Relaxed point defects in PtCs2I6 (Fm-3m)

Each is one defect in a periodic cell, named by the atoms that it adds and removes. Nearby atoms may have rearranged, and its site needn't be the most stable one. Unless it was free, the lattice is the bulk crystal's, which may come from another functional.

One interstitial H atom (Cs12HI36Pt6, charge +1), loosely relaxed in HSE06:
55
Lattice="11.5662 -5.7831 5.7831 11.5662 5.7831 -5.7831 5.7831 11.5662 5.7831" pbc="T T T"
I 11.67 5.66 -3.097
Cs 14.518 8.766 -2.74
Cs 14.382 2.767 -2.626
I 8.408 5.736 -0.064
Pt 11.513 -0.022 0.048
I 5.702 3.091 -0.023
I 14.673 5.766 0.039
Pt 17.35 5.762 0.035
I 20.026 5.759 0.045
I 17.356 8.438 0.029
I 11.578 8.909 -0.043
I 14.24 11.607 -0.011
I 17.424 14.54 -0.004
I 14.19 -0.004 0.058
I 11.483 2.656 0.063
I 17.36 3.084 0.061
I 5.737 5.795 2.627
Cs 8.605 8.551 2.621
I 11.531 11.583 2.636
I 11.518 -0.016 2.726
I 17.333 5.776 2.708
I 23.014 11.662 2.687
Cs 14.456 8.711 2.846
Cs 8.616 2.873 2.892
Cs 14.412 2.93 2.901
Cs 20.249 2.908 2.91
Cs 20.201 8.678 2.905
Cs 14.416 14.392 2.933
Cs 8.7 -2.844 2.956
I 5.786 -0.033 3.141
I 17.318 -0.015 3.056
I 23.156 5.802 3.067
I 11.458 5.866 3.117
I 17.304 11.549 3.156
I 14.622 0.013 5.735
Pt 17.297 -0.015 5.733
I 17.301 2.661 5.705
I 20.457 5.799 5.716
Pt 23.131 5.804 5.742
I 23.135 8.481 5.728
I 11.872 -3.257 5.804
I 11.549 3.26 5.791
I 8.751 5.772 5.784
Pt 11.417 5.906 5.791
I 14.094 6.027 5.797
I 11.287 8.619 5.778
I 17.317 8.869 5.817
H 9.425 9.972 5.786
Pt 5.931 11.419 5.792
I 8.678 11.522 5.796
I 14.622 11.517 5.821
I 26.448 11.54 5.795
Cs 20.275 8.754 8.524
Cs 14.435 2.898 8.613
I 17.458 5.681 8.897

One interstitial H atom (Cs12HI36Pt6, atomic moments summing to 0.7 μB), relaxed in HSE06:
55
Lattice="11.5662 -5.7831 5.7831 11.5662 5.7831 -5.7831 5.7831 11.5662 5.7831" pbc="T T T"
I 11.563 5.721 -3.095
Cs 8.713 2.877 -2.875
Cs 14.482 8.712 -2.853
I 11.598 2.632 -0.038
I 5.823 3.123 -0.014
I 17.308 3.116 -0.036
Pt 5.862 5.803 0
I 8.54 5.767 0.005
I 14.625 5.8 -0.037
Pt 17.302 5.797 -0.025
I 19.976 5.788 -0.019
I 17.33 8.473 -0.019
I 17.373 14.408 0.007
Pt 17.364 17.184 0.035
I 11.535 8.91 0.056
Pt 11.556 11.589 0.083
I 14.233 11.56 0.08
I 11.569 0.004 2.658
I 5.861 5.768 2.675
I 17.298 5.784 2.651
I 23.162 11.463 2.701
I 11.554 11.562 2.759
Cs 14.487 -2.874 2.927
Cs 8.708 2.867 2.874
Cs 14.484 2.874 2.872
Cs 20.234 2.927 2.923
Cs 8.709 8.648 2.94
Cs 14.441 8.645 2.917
Cs 20.24 8.631 2.91
Cs 20.248 14.4 2.884
I 5.759 0.015 3.083
I 17.419 0.032 3.106
I 11.612 5.726 3.133
I 17.367 11.484 3.093
I 23.134 5.841 3.197
H 11.587 -4.172 5.835
I 11.601 -2.386 5.846
I 14.754 0.047 5.78
I 17.452 2.695 5.801
I 11.619 3.025 5.787
I 8.935 5.693 5.794
Pt 11.613 5.703 5.81
I 14.292 5.716 5.819
I 11.594 8.381 5.828
I 17.339 8.842 5.804
I 8.452 11.509 5.827
I 14.687 11.541 5.764
Pt 17.362 11.522 5.77
I 20.037 11.505 5.779
I 26.278 11.524 5.81
I 20.445 5.822 5.862
I 23.153 8.481 5.883
Cs 14.511 2.865 8.717
Cs 14.444 8.655 8.68
I 17.374 5.751 8.947

One interstitial H atom (Cs12HI36Pt6, charge -1), loosely relaxed in HSE06:
55
Lattice="11.5662 -5.7831 5.7831 11.5662 5.7831 -5.7831 5.7831 11.5662 5.7831" pbc="T T T"
I 11.554 5.874 -3.134
Cs 14.414 8.699 -2.896
I 2.655 0.106 0.016
I 20.486 0.087 -0.013
I 11.601 2.619 -0.032
I 5.936 3.104 0.026
I 17.209 3.058 -0.041
I 19.918 5.641 0
Pt 17.252 5.734 -0.009
Pt 5.91 5.778 0.029
I 8.606 5.805 0.039
I 14.553 5.775 -0.007
I 17.329 8.404 0.012
I 17.369 14.386 -0.029
Pt 17.354 17.284 -0.002
I 14.239 11.536 0.094
Pt 11.571 11.565 0.122
I 11.547 8.89 0.159
I 11.6 -0.102 2.587
I 17.264 5.7 2.666
I 5.887 5.759 2.697
I 23.148 11.495 2.715
I 11.582 11.603 2.82
Cs 14.572 14.48 2.834
Cs 20.145 14.465 2.792
Cs 8.719 -2.892 2.926
Cs 8.716 2.816 2.907
Cs 14.464 2.799 2.907
Cs 20.303 2.901 2.891
Cs 14.448 8.632 2.907
Cs 20.257 8.584 2.892
Cs 14.468 -2.866 2.968
Cs 8.639 8.706 3.007
I 17.382 11.515 3.019
I 5.717 -0.025 3.1
I 17.454 0.005 3.133
I 11.597 5.682 3.15
I 23.153 5.69 3.242
I 17.37 8.838 5.698
I 14.709 11.534 5.727
Pt 17.381 11.515 5.705
I 20.054 11.505 5.717
H 11.564 -4.284 5.795
I 11.573 -1.812 5.831
I 14.809 -0.082 5.817
I 17.417 2.669 5.82
I 11.6 3.012 5.836
I 8.927 5.69 5.811
Pt 11.599 5.688 5.824
I 14.278 5.698 5.838
I 11.594 8.368 5.813
I 23.162 8.454 5.83
I 20.461 5.804 5.887
Cs 14.564 2.858 8.785
I 17.37 5.895 8.912
